Relaxed structures from a DFT study of Ir(CF3C(O)CC(CF3)O) adsorbed on Ir(111)

They can include metastable forms and reference structures, such as a clean host or a free molecule. Learned potentials proposed many of the starting structures, and made any amorphous part.

A slab (C5F6Ir151O2), relaxed in rev-vdW-DF2 with the first 100 atoms held:
164
Lattice="13.643 0 0 -6.8215 11.8152 0 0 0 30" pbc="T T F"
Ir 1.364 0.788 6
Ir 4.093 0.788 6
Ir 6.821 0.788 6
Ir 9.55 0.788 6
Ir 12.279 0.788 6
Ir 0 3.151 6
Ir 2.729 3.151 6
Ir 5.457 3.151 6
Ir 8.186 3.151 6
Ir 10.914 3.151 6
Ir -1.364 5.514 6
Ir 1.364 5.514 6
Ir 4.093 5.514 6
Ir 6.822 5.514 6
Ir 9.55 5.514 6
Ir -2.729 7.877 6
Ir 0 7.877 6
Ir 2.729 7.877 6
Ir 5.457 7.877 6
Ir 8.186 7.877 6
Ir -4.093 10.24 6
Ir -1.364 10.24 6
Ir 1.364 10.24 6
Ir 4.093 10.24 6
Ir 6.822 10.24 6
Ir 0 0 8.228
Ir 2.729 0 8.228
Ir 5.457 0 8.228
Ir 8.186 0 8.228
Ir 10.914 0 8.228
Ir -1.364 2.363 8.228
Ir 1.364 2.363 8.228
Ir 4.093 2.363 8.228
Ir 6.822 2.363 8.228
Ir 9.55 2.363 8.228
Ir -2.729 4.726 8.228
Ir 0 4.726 8.228
Ir 2.729 4.726 8.228
Ir 5.457 4.726 8.228
Ir 8.186 4.726 8.228
Ir -4.093 7.089 8.228
Ir -1.364 7.089 8.228
Ir 1.364 7.089 8.228
Ir 4.093 7.089 8.228
Ir 6.821 7.089 8.228
Ir -5.457 9.452 8.228
Ir -2.729 9.452 8.228
Ir 0 9.452 8.228
Ir 2.729 9.452 8.228
Ir 5.457 9.452 8.228
Ir 0 1.575 10.456
Ir 2.729 1.575 10.456
Ir 5.457 1.575 10.456
Ir 8.186 1.575 10.456
Ir 10.914 1.575 10.456
Ir -1.364 3.938 10.456
Ir 1.364 3.938 10.456
Ir 4.093 3.938 10.456
Ir 6.822 3.938 10.456
Ir 9.55 3.938 10.456
Ir -2.729 6.301 10.456
Ir 0 6.301 10.456
Ir 2.729 6.301 10.456
Ir 5.457 6.301 10.456
Ir 8.186 6.301 10.456
Ir -4.093 8.665 10.456
Ir -1.364 8.665 10.456
Ir 1.364 8.665 10.456
Ir 4.093 8.665 10.456
Ir 6.821 8.665 10.456
Ir -5.457 11.027 10.456
Ir -2.729 11.027 10.456
Ir 0 11.027 10.456
Ir 2.729 11.027 10.456
Ir 5.457 11.027 10.456
Ir 1.364 0.788 12.684
Ir 4.093 0.788 12.684
Ir 6.821 0.788 12.684
Ir 9.55 0.788 12.684
Ir 12.279 0.788 12.684
Ir 0 3.151 12.684
Ir 2.729 3.151 12.684
Ir 5.457 3.151 12.684
Ir 8.186 3.151 12.684
Ir 10.914 3.151 12.684
Ir -1.364 5.514 12.684
Ir 1.364 5.514 12.684
Ir 4.093 5.514 12.684
Ir 6.822 5.514 12.684
Ir 9.55 5.514 12.684
Ir -2.729 7.877 12.684
Ir 0 7.877 12.684
Ir 2.729 7.877 12.684
Ir 5.457 7.877 12.684
Ir 8.186 7.877 12.684
Ir -4.093 10.24 12.684
Ir -1.364 10.24 12.684
Ir 1.364 10.24 12.684
Ir 4.093 10.24 12.684
Ir 6.822 10.24 12.684
Ir -1.359 2.353 14.899
Ir 1.366 2.359 14.893
Ir 4.095 2.363 14.895
Ir 6.829 2.364 14.89
Ir 9.553 2.356 14.89
Ir -2.729 4.725 14.897
Ir 0 4.723 14.901
Ir 2.728 4.725 14.894
Ir 5.462 4.724 14.897
Ir 8.187 4.737 14.924
Ir -4.096 7.102 14.943
Ir -1.376 7.082 14.884
Ir 1.363 7.089 14.896
Ir 4.097 7.09 14.891
Ir 6.831 7.09 14.915
Ir -5.454 9.45 14.926
Ir -2.735 9.443 14.934
Ir -0.02 9.438 14.921
Ir 2.73 9.448 14.905
Ir 5.466 9.447 14.904
Ir -6.801 11.801 14.916
Ir -4.103 11.802 14.906
Ir -1.366 11.808 14.898
Ir 1.358 11.804 14.908
Ir 4.101 11.808 14.904
Ir 0 1.591 17.08
Ir 2.716 1.599 17.079
Ir 5.479 1.602 17.078
Ir 8.195 1.579 17.085
Ir 10.917 1.573 17.082
Ir -1.359 3.922 17.088
Ir 1.367 3.942 17.078
Ir 4.088 3.948 17.083
Ir 6.813 3.921 17.073
Ir 9.561 3.907 17.078
Ir -2.699 6.261 17.077
Ir -0.001 6.297 17.084
Ir 2.734 6.294 17.077
Ir 5.42 6.281 17.073
Ir 8.188 6.253 17.141
Ir 1.377 8.658 17.091
Ir 4.101 8.654 17.079
Ir 0.011 11.026 17.1
Ir 2.735 11.028 17.085
Ir 5.434 11.031 17.07
Ir -2.713 11.199 17.077
Ir -4.136 8.626 17.23
Ir -1.258 8.591 17.179
Ir 6.804 8.667 17.16
Ir -5.456 11.045 17.221
C 8.028 8.798 18.837
Ir -2.53 9.752 18.977
O 8.095 6.438 19.189
C -5.357 10.215 19.294
C 8.02 7.612 19.667
O -4.12 10.323 19.92
F 5.993 10.673 19.912
F 0.614 0.499 20.095
C 7.287 10.973 20.208
C 7.838 7.602 21.203
F 6.632 8.127 21.516
F 7.471 10.682 21.511
F 7.882 6.351 21.683
F 8.801 8.316 21.817

A slab (C5F6Ir151O2), relaxed in rev-vdW-DF2 with the first 100 atoms held:
164
Lattice="13.643 0 0 -6.8215 11.8152 0 0 0 30" pbc="T T F"
Ir 1.364 0.788 6
Ir 4.093 0.788 6
Ir 6.821 0.788 6
Ir 9.55 0.788 6
Ir 12.279 0.788 6
Ir 0 3.151 6
Ir 2.729 3.151 6
Ir 5.457 3.151 6
Ir 8.186 3.151 6
Ir 10.914 3.151 6
Ir -1.364 5.514 6
Ir 1.364 5.514 6
Ir 4.093 5.514 6
Ir 6.822 5.514 6
Ir 9.55 5.514 6
Ir -2.729 7.877 6
Ir 0 7.877 6
Ir 2.729 7.877 6
Ir 5.457 7.877 6
Ir 8.186 7.877 6
Ir -4.093 10.24 6
Ir -1.364 10.24 6
Ir 1.364 10.24 6
Ir 4.093 10.24 6
Ir 6.822 10.24 6
Ir 0 0 8.228
Ir 2.729 0 8.228
Ir 5.457 0 8.228
Ir 8.186 0 8.228
Ir 10.914 0 8.228
Ir -1.364 2.363 8.228
Ir 1.364 2.363 8.228
Ir 4.093 2.363 8.228
Ir 6.822 2.363 8.228
Ir 9.55 2.363 8.228
Ir -2.729 4.726 8.228
Ir 0 4.726 8.228
Ir 2.729 4.726 8.228
Ir 5.457 4.726 8.228
Ir 8.186 4.726 8.228
Ir -4.093 7.089 8.228
Ir -1.364 7.089 8.228
Ir 1.364 7.089 8.228
Ir 4.093 7.089 8.228
Ir 6.821 7.089 8.228
Ir -5.457 9.452 8.228
Ir -2.729 9.452 8.228
Ir 0 9.452 8.228
Ir 2.729 9.452 8.228
Ir 5.457 9.452 8.228
Ir 0 1.575 10.456
Ir 2.729 1.575 10.456
Ir 5.457 1.575 10.456
Ir 8.186 1.575 10.456
Ir 10.914 1.575 10.456
Ir -1.364 3.938 10.456
Ir 1.364 3.938 10.456
Ir 4.093 3.938 10.456
Ir 6.822 3.938 10.456
Ir 9.55 3.938 10.456
Ir -2.729 6.301 10.456
Ir 0 6.301 10.456
Ir 2.729 6.301 10.456
Ir 5.457 6.301 10.456
Ir 8.186 6.301 10.456
Ir -4.093 8.665 10.456
Ir -1.364 8.665 10.456
Ir 1.364 8.665 10.456
Ir 4.093 8.665 10.456
Ir 6.821 8.665 10.456
Ir -5.457 11.027 10.456
Ir -2.729 11.027 10.456
Ir 0 11.027 10.456
Ir 2.729 11.027 10.456
Ir 5.457 11.027 10.456
Ir 1.364 0.788 12.684
Ir 4.093 0.788 12.684
Ir 6.821 0.788 12.684
Ir 9.55 0.788 12.684
Ir 12.279 0.788 12.684
Ir 0 3.151 12.684
Ir 2.729 3.151 12.684
Ir 5.457 3.151 12.684
Ir 8.186 3.151 12.684
Ir 10.914 3.151 12.684
Ir -1.364 5.514 12.684
Ir 1.364 5.514 12.684
Ir 4.093 5.514 12.684
Ir 6.822 5.514 12.684
Ir 9.55 5.514 12.684
Ir -2.729 7.877 12.684
Ir 0 7.877 12.684
Ir 2.729 7.877 12.684
Ir 5.457 7.877 12.684
Ir 8.186 7.877 12.684
Ir -4.093 10.24 12.684
Ir -1.364 10.24 12.684
Ir 1.364 10.24 12.684
Ir 4.093 10.24 12.684
Ir 6.822 10.24 12.684
Ir 0 0 14.893
Ir -1.362 2.364 14.894
Ir 1.37 2.359 14.891
Ir 4.098 2.356 14.901
Ir 6.825 2.357 14.893
Ir 9.551 2.363 14.896
Ir -2.727 4.724 14.895
Ir -0.001 4.723 14.897
Ir 2.729 4.731 14.9
Ir 5.458 4.724 14.896
Ir 8.185 4.724 14.895
Ir -4.09 7.09 14.891
Ir -1.364 7.091 14.892
Ir 1.367 7.101 14.916
Ir 4.086 7.1 14.914
Ir 6.822 7.089 14.899
Ir -5.454 9.452 14.899
Ir -2.723 9.466 14.921
Ir 0.009 9.47 14.931
Ir 2.725 9.452 14.915
Ir 5.45 9.454 14.907
Ir -4.08 11.81 14.92
Ir -1.353 11.803 14.939
Ir 1.355 11.805 14.927
Ir 4.088 11.807 14.909
Ir 0.007 1.586 17.084
Ir 2.718 1.592 17.074
Ir 5.456 1.627 17.08
Ir 8.187 1.597 17.082
Ir 10.928 1.591 17.082
Ir -1.368 3.934 17.079
Ir 1.356 3.926 17.085
Ir 4.093 3.932 17.087
Ir 6.827 3.941 17.082
Ir 9.549 3.952 17.083
Ir -2.742 6.288 17.083
Ir -0.008 6.277 17.084
Ir 2.729 6.271 17.088
Ir 5.461 6.286 17.085
Ir 8.197 6.293 17.081
Ir -4.104 8.639 17.076
Ir -1.377 8.615 17.073
Ir 6.831 8.67 17.089
Ir -5.471 11.028 17.076
Ir -2.75 11.026 17.128
Ir 5.48 11.046 17.081
Ir 2.748 11.163 17.106
Ir 1.259 8.575 17.156
Ir 4.217 8.581 17.159
Ir -0.01 11.026 17.272
Ir 2.707 9.48 18.907
O -2.697 10.964 19.151
C -0.309 11.131 19.32
C -1.601 11.011 19.831
C 0.793 11.343 20.213
O 1.87 10.665 20.282
F 8.505 1.684 20.486
C 7.683 0.789 21.105
F 6.486 1.384 21.263
C -1.93 10.687 21.301
F -2.554 9.489 21.363
F -2.753 11.61 21.834
F -0.83 10.602 22.089
F 8.202 0.53 22.315

A slab (C5F6Ir151O2), relaxed in rev-vdW-DF2 with the first 100 atoms held:
164
Lattice="13.643 0 0 -6.8215 11.8152 0 0 0 30" pbc="T T F"
Ir 1.364 0.788 6
Ir 4.093 0.788 6
Ir 6.821 0.788 6
Ir 9.55 0.788 6
Ir 12.279 0.788 6
Ir 0 3.151 6
Ir 2.729 3.151 6
Ir 5.457 3.151 6
Ir 8.186 3.151 6
Ir 10.914 3.151 6
Ir -1.364 5.514 6
Ir 1.364 5.514 6
Ir 4.093 5.514 6
Ir 6.822 5.514 6
Ir 9.55 5.514 6
Ir -2.729 7.877 6
Ir 0 7.877 6
Ir 2.729 7.877 6
Ir 5.457 7.877 6
Ir 8.186 7.877 6
Ir -4.093 10.24 6
Ir -1.364 10.24 6
Ir 1.364 10.24 6
Ir 4.093 10.24 6
Ir 6.822 10.24 6
Ir 0 0 8.228
Ir 2.729 0 8.228
Ir 5.457 0 8.228
Ir 8.186 0 8.228
Ir 10.914 0 8.228
Ir -1.364 2.363 8.228
Ir 1.364 2.363 8.228
Ir 4.093 2.363 8.228
Ir 6.822 2.363 8.228
Ir 9.55 2.363 8.228
Ir -2.729 4.726 8.228
Ir 0 4.726 8.228
Ir 2.729 4.726 8.228
Ir 5.457 4.726 8.228
Ir 8.186 4.726 8.228
Ir -4.093 7.089 8.228
Ir -1.364 7.089 8.228
Ir 1.364 7.089 8.228
Ir 4.093 7.089 8.228
Ir 6.821 7.089 8.228
Ir -5.457 9.452 8.228
Ir -2.729 9.452 8.228
Ir 0 9.452 8.228
Ir 2.729 9.452 8.228
Ir 5.457 9.452 8.228
Ir 0 1.575 10.456
Ir 2.729 1.575 10.456
Ir 5.457 1.575 10.456
Ir 8.186 1.575 10.456
Ir 10.914 1.575 10.456
Ir -1.364 3.938 10.456
Ir 1.364 3.938 10.456
Ir 4.093 3.938 10.456
Ir 6.822 3.938 10.456
Ir 9.55 3.938 10.456
Ir -2.729 6.301 10.456
Ir 0 6.301 10.456
Ir 2.729 6.301 10.456
Ir 5.457 6.301 10.456
Ir 8.186 6.301 10.456
Ir -4.093 8.665 10.456
Ir -1.364 8.665 10.456
Ir 1.364 8.665 10.456
Ir 4.093 8.665 10.456
Ir 6.821 8.665 10.456
Ir -5.457 11.027 10.456
Ir -2.729 11.027 10.456
Ir 0 11.027 10.456
Ir 2.729 11.027 10.456
Ir 5.457 11.027 10.456
Ir 1.364 0.788 12.684
Ir 4.093 0.788 12.684
Ir 6.821 0.788 12.684
Ir 9.55 0.788 12.684
Ir 12.279 0.788 12.684
Ir 0 3.151 12.684
Ir 2.729 3.151 12.684
Ir 5.457 3.151 12.684
Ir 8.186 3.151 12.684
Ir 10.914 3.151 12.684
Ir -1.364 5.514 12.684
Ir 1.364 5.514 12.684
Ir 4.093 5.514 12.684
Ir 6.822 5.514 12.684
Ir 9.55 5.514 12.684
Ir -2.729 7.877 12.684
Ir 0 7.877 12.684
Ir 2.729 7.877 12.684
Ir 5.457 7.877 12.684
Ir 8.186 7.877 12.684
Ir -4.093 10.24 12.684
Ir -1.364 10.24 12.684
Ir 1.364 10.24 12.684
Ir 4.093 10.24 12.684
Ir 6.822 10.24 12.684
Ir 2.733 0.004 14.9
Ir 5.457 0.007 14.896
Ir 8.185 0 14.898
Ir -1.36 2.361 14.897
Ir 1.374 2.366 14.901
Ir 4.095 2.384 14.912
Ir 6.819 2.378 14.92
Ir 9.549 2.363 14.898
Ir -2.729 4.728 14.893
Ir 0.006 4.725 14.904
Ir 2.748 4.728 14.933
Ir 8.177 4.72 14.927
Ir -4.092 7.087 14.895
Ir -1.363 7.088 14.895
Ir 1.374 7.089 14.912
Ir 4.095 7.089 14.883
Ir 6.818 7.091 14.91
Ir 0.003 9.449 14.896
Ir 2.73 9.448 14.892
Ir 5.446 9.443 14.919
Ir 8.182 9.45 14.902
Ir -2.729 9.454 14.895
Ir -6.821 11.813 14.901
Ir 4.096 11.813 14.9
Ir 5.453 4.727 14.956
Ir 5.448 1.534 17.073
Ir -0.003 1.573 17.082
Ir 2.722 1.57 17.089
Ir 8.206 1.555 17.073
Ir 10.917 1.583 17.084
Ir -1.369 3.935 17.084
Ir 1.351 3.926 17.081
Ir 6.831 3.915 17.139
Ir 9.582 3.933 17.078
Ir -2.723 6.301 17.084
Ir -0.01 6.311 17.074
Ir 2.659 6.296 17.091
Ir 5.532 6.313 17.104
Ir 8.207 6.327 17.075
Ir -4.083 8.668 17.086
Ir -1.373 8.667 17.083
Ir 1.341 8.682 17.078
Ir 6.845 8.692 17.092
Ir -5.451 11.04 17.086
Ir -2.728 11.019 17.08
Ir -0.007 11.033 17.084
Ir 2.73 11.022 17.083
Ir 5.461 11.038 17.09
Ir 4.088 8.734 17.176
Ir 4.083 3.915 17.319
Ir 4.146 7.019 19.04
O 6.749 3.797 19.169
C 4.416 4.364 19.278
C 5.679 4.032 19.832
F 1.603 3.916 19.899
C 3.58 5.283 20.08
F 1.314 6.047 20.329
C 2.139 4.995 20.529
O 4.193 6.198 20.861
C 5.92 3.825 21.342
F 6.609 2.677 21.527
F 2.133 4.722 21.847
F 6.652 4.834 21.86
F 4.771 3.727 22.038

A slab (C5F6Ir151O2), relaxed in rev-vdW-DF2 with the first 100 atoms held:
164
Lattice="13.643 0 0 -6.8215 11.8152 0 0 0 30" pbc="T T F"
Ir 1.364 0.788 6
Ir 4.093 0.788 6
Ir 6.821 0.788 6
Ir 9.55 0.788 6
Ir 12.279 0.788 6
Ir 0 3.151 6
Ir 2.729 3.151 6
Ir 5.457 3.151 6
Ir 8.186 3.151 6
Ir 10.914 3.151 6
Ir -1.364 5.514 6
Ir 1.364 5.514 6
Ir 4.093 5.514 6
Ir 6.822 5.514 6
Ir 9.55 5.514 6
Ir -2.729 7.877 6
Ir 0 7.877 6
Ir 2.729 7.877 6
Ir 5.457 7.877 6
Ir 8.186 7.877 6
Ir -4.093 10.24 6
Ir -1.364 10.24 6
Ir 1.364 10.24 6
Ir 4.093 10.24 6
Ir 6.822 10.24 6
Ir 0 0 8.228
Ir 2.729 0 8.228
Ir 5.457 0 8.228
Ir 8.186 0 8.228
Ir 10.914 0 8.228
Ir -1.364 2.363 8.228
Ir 1.364 2.363 8.228
Ir 4.093 2.363 8.228
Ir 6.822 2.363 8.228
Ir 9.55 2.363 8.228
Ir -2.729 4.726 8.228
Ir 0 4.726 8.228
Ir 2.729 4.726 8.228
Ir 5.457 4.726 8.228
Ir 8.186 4.726 8.228
Ir -4.093 7.089 8.228
Ir -1.364 7.089 8.228
Ir 1.364 7.089 8.228
Ir 4.093 7.089 8.228
Ir 6.821 7.089 8.228
Ir -5.457 9.452 8.228
Ir -2.729 9.452 8.228
Ir 0 9.452 8.228
Ir 2.729 9.452 8.228
Ir 5.457 9.452 8.228
Ir 0 1.575 10.456
Ir 2.729 1.575 10.456
Ir 5.457 1.575 10.456
Ir 8.186 1.575 10.456
Ir 10.914 1.575 10.456
Ir -1.364 3.938 10.456
Ir 1.364 3.938 10.456
Ir 4.093 3.938 10.456
Ir 6.822 3.938 10.456
Ir 9.55 3.938 10.456
Ir -2.729 6.301 10.456
Ir 0 6.301 10.456
Ir 2.729 6.301 10.456
Ir 5.457 6.301 10.456
Ir 8.186 6.301 10.456
Ir -4.093 8.665 10.456
Ir -1.364 8.665 10.456
Ir 1.364 8.665 10.456
Ir 4.093 8.665 10.456
Ir 6.821 8.665 10.456
Ir -5.457 11.027 10.456
Ir -2.729 11.027 10.456
Ir 0 11.027 10.456
Ir 2.729 11.027 10.456
Ir 5.457 11.027 10.456
Ir 1.364 0.788 12.684
Ir 4.093 0.788 12.684
Ir 6.821 0.788 12.684
Ir 9.55 0.788 12.684
Ir 12.279 0.788 12.684
Ir 0 3.151 12.684
Ir 2.729 3.151 12.684
Ir 5.457 3.151 12.684
Ir 8.186 3.151 12.684
Ir 10.914 3.151 12.684
Ir -1.364 5.514 12.684
Ir 1.364 5.514 12.684
Ir 4.093 5.514 12.684
Ir 6.822 5.514 12.684
Ir 9.55 5.514 12.684
Ir -2.729 7.877 12.684
Ir 0 7.877 12.684
Ir 2.729 7.877 12.684
Ir 5.457 7.877 12.684
Ir 8.186 7.877 12.684
Ir -4.093 10.24 12.684
Ir -1.364 10.24 12.684
Ir 1.364 10.24 12.684
Ir 4.093 10.24 12.684
Ir 6.822 10.24 12.684
Ir 2.722 0 14.898
Ir 10.914 0 14.928
Ir 1.358 2.36 14.905
Ir 4.09 2.364 14.89
Ir 6.834 2.356 14.924
Ir 9.551 2.355 14.914
Ir 12.273 2.357 14.905
Ir -2.725 4.722 14.89
Ir -0.002 4.726 14.905
Ir 2.726 4.737 14.908
Ir 5.457 4.721 14.89
Ir 8.186 4.724 14.895
Ir -4.091 7.09 14.894
Ir -1.361 7.089 14.896
Ir 1.365 7.113 14.922
Ir 4.088 7.094 14.897
Ir 6.823 7.089 14.896
Ir -5.458 9.454 14.893
Ir -2.728 9.454 14.9
Ir 0.003 9.465 14.883
Ir 2.727 9.462 14.93
Ir 5.453 9.469 14.907
Ir -1.359 11.814 14.897
Ir 1.382 11.811 14.942
Ir 6.803 11.805 14.917
Ir 0.014 1.595 17.073
Ir 2.729 1.573 17.082
Ir 5.424 1.581 17.076
Ir 8.145 1.594 17.138
Ir -1.372 3.938 17.082
Ir 1.358 3.934 17.087
Ir 4.091 3.929 17.083
Ir 6.815 3.954 17.072
Ir 9.552 3.98 17.072
Ir -2.738 6.303 17.079
Ir -0.017 6.29 17.093
Ir 2.72 6.293 17.101
Ir 5.464 6.269 17.076
Ir 8.197 6.299 17.083
Ir 4.231 8.568 17.075
Ir -4.086 8.66 17.078
Ir -1.368 8.665 17.084
Ir 6.847 8.668 17.075
Ir -5.445 11.02 17.081
Ir -2.746 11.031 17.088
Ir -0.043 11.017 17.077
Ir 10.926 1.592 17.163
Ir 1.247 8.608 17.182
Ir 5.48 11.023 17.228
Ir 2.717 11.083 17.232
C 10.43 0.462 18.838
Ir 2.892 9.128 18.979
O 8.352 1.583 19.187
C 4.709 11.347 19.296
C 9.404 1.059 19.666
F -0.578 1.294 19.922
O 4.187 10.219 19.918
F 6.951 11.041 20.103
C 12.682 0.022 20.214
C 9.478 1.214 21.204
F 12.334 0.004 21.516
F 10.531 1.998 21.527
F 8.368 1.793 21.682
F 9.617 0.019 21.812

A slab (C5F6Ir151O2), relaxed in rev-vdW-DF2 with the first 100 atoms held:
164
Lattice="13.643 0 0 -6.8215 11.8152 0 0 0 30" pbc="T T F"
Ir 1.364 0.788 6
Ir 4.093 0.788 6
Ir 6.821 0.788 6
Ir 9.55 0.788 6
Ir 12.279 0.788 6
Ir 0 3.151 6
Ir 2.729 3.151 6
Ir 5.457 3.151 6
Ir 8.186 3.151 6
Ir 10.914 3.151 6
Ir -1.364 5.514 6
Ir 1.364 5.514 6
Ir 4.093 5.514 6
Ir 6.822 5.514 6
Ir 9.55 5.514 6
Ir -2.729 7.877 6
Ir 0 7.877 6
Ir 2.729 7.877 6
Ir 5.457 7.877 6
Ir 8.186 7.877 6
Ir -4.093 10.24 6
Ir -1.364 10.24 6
Ir 1.364 10.24 6
Ir 4.093 10.24 6
Ir 6.822 10.24 6
Ir 0 0 8.228
Ir 2.729 0 8.228
Ir 5.457 0 8.228
Ir 8.186 0 8.228
Ir 10.914 0 8.228
Ir -1.364 2.363 8.228
Ir 1.364 2.363 8.228
Ir 4.093 2.363 8.228
Ir 6.822 2.363 8.228
Ir 9.55 2.363 8.228
Ir -2.729 4.726 8.228
Ir 0 4.726 8.228
Ir 2.729 4.726 8.228
Ir 5.457 4.726 8.228
Ir 8.186 4.726 8.228
Ir -4.093 7.089 8.228
Ir -1.364 7.089 8.228
Ir 1.364 7.089 8.228
Ir 4.093 7.089 8.228
Ir 6.821 7.089 8.228
Ir -5.457 9.452 8.228
Ir -2.729 9.452 8.228
Ir 0 9.452 8.228
Ir 2.729 9.452 8.228
Ir 5.457 9.452 8.228
Ir 0 1.575 10.456
Ir 2.729 1.575 10.456
Ir 5.457 1.575 10.456
Ir 8.186 1.575 10.456
Ir 10.914 1.575 10.456
Ir -1.364 3.938 10.456
Ir 1.364 3.938 10.456
Ir 4.093 3.938 10.456
Ir 6.822 3.938 10.456
Ir 9.55 3.938 10.456
Ir -2.729 6.301 10.456
Ir 0 6.301 10.456
Ir 2.729 6.301 10.456
Ir 5.457 6.301 10.456
Ir 8.186 6.301 10.456
Ir -4.093 8.665 10.456
Ir -1.364 8.665 10.456
Ir 1.364 8.665 10.456
Ir 4.093 8.665 10.456
Ir 6.821 8.665 10.456
Ir -5.457 11.027 10.456
Ir -2.729 11.027 10.456
Ir 0 11.027 10.456
Ir 2.729 11.027 10.456
Ir 5.457 11.027 10.456
Ir 1.364 0.788 12.684
Ir 4.093 0.788 12.684
Ir 6.821 0.788 12.684
Ir 9.55 0.788 12.684
Ir 12.279 0.788 12.684
Ir 0 3.151 12.684
Ir 2.729 3.151 12.684
Ir 5.457 3.151 12.684
Ir 8.186 3.151 12.684
Ir 10.914 3.151 12.684
Ir -1.364 5.514 12.684
Ir 1.364 5.514 12.684
Ir 4.093 5.514 12.684
Ir 6.822 5.514 12.684
Ir 9.55 5.514 12.684
Ir -2.729 7.877 12.684
Ir 0 7.877 12.684
Ir 2.729 7.877 12.684
Ir 5.457 7.877 12.684
Ir 8.186 7.877 12.684
Ir -4.093 10.24 12.684
Ir -1.364 10.24 12.684
Ir 1.364 10.24 12.684
Ir 4.093 10.24 12.684
Ir 6.822 10.24 12.684
Ir -0.001 0.009 14.902
Ir 2.732 0.002 14.894
Ir 10.917 0.012 14.917
Ir -1.361 2.368 14.938
Ir 1.368 2.39 14.913
Ir 4.097 2.365 14.887
Ir 6.82 2.363 14.893
Ir 9.554 2.373 14.891
Ir -2.704 4.71 14.927
Ir -0.004 4.724 14.92
Ir 2.723 4.73 14.92
Ir 5.457 4.731 14.893
Ir 8.191 4.725 14.895
Ir -4.084 7.081 14.901
Ir -1.349 7.077 14.904
Ir 1.369 7.079 14.922
Ir 4.085 7.088 14.931
Ir 6.818 7.096 14.89
Ir -2.723 9.443 14.896
Ir 0.006 9.441 14.892
Ir -5.454 9.452 14.89
Ir 2.732 9.452 14.903
Ir 5.458 9.468 14.909
Ir -1.362 11.812 14.893
Ir 1.364 11.812 14.894
Ir 0.185 1.483 17.083
Ir 10.744 1.509 17.139
Ir 2.771 1.582 17.072
Ir 5.463 1.564 17.079
Ir 8.162 1.577 17.076
Ir 4.129 3.916 17.068
Ir 6.811 3.941 17.084
Ir 9.515 3.939 17.075
Ir -2.75 6.307 17.06
Ir 2.765 6.341 17.138
Ir 5.484 6.3 17.073
Ir 8.174 6.314 17.082
Ir -4.086 8.659 17.076
Ir -1.359 8.666 17.072
Ir 1.35 8.681 17.082
Ir 4.106 8.692 17.085
Ir 6.828 8.668 17.08
Ir -5.432 10.985 17.079
Ir -2.71 11.017 17.08
Ir -0.016 11.019 17.078
Ir 2.702 10.997 17.093
Ir 1.361 3.935 17.174
Ir 0.008 6.286 17.185
Ir 5.454 11.07 17.151
Ir -1.434 3.96 17.313
C 0.462 5.101 18.846
Ir 12.371 1.782 18.946
O 2.638 6.048 19.186
C -0.809 4.45 19.323
C 1.701 5.259 19.558
F -1.999 6.558 19.72
O -0.719 3.243 20.039
C -1.791 5.295 20.182
F 10.645 4.689 20.256
F 2.138 3.146 20.585
C 2.056 4.472 20.851
F 3.246 4.869 21.329
F -1.332 5.431 21.441
F 1.138 4.651 21.818
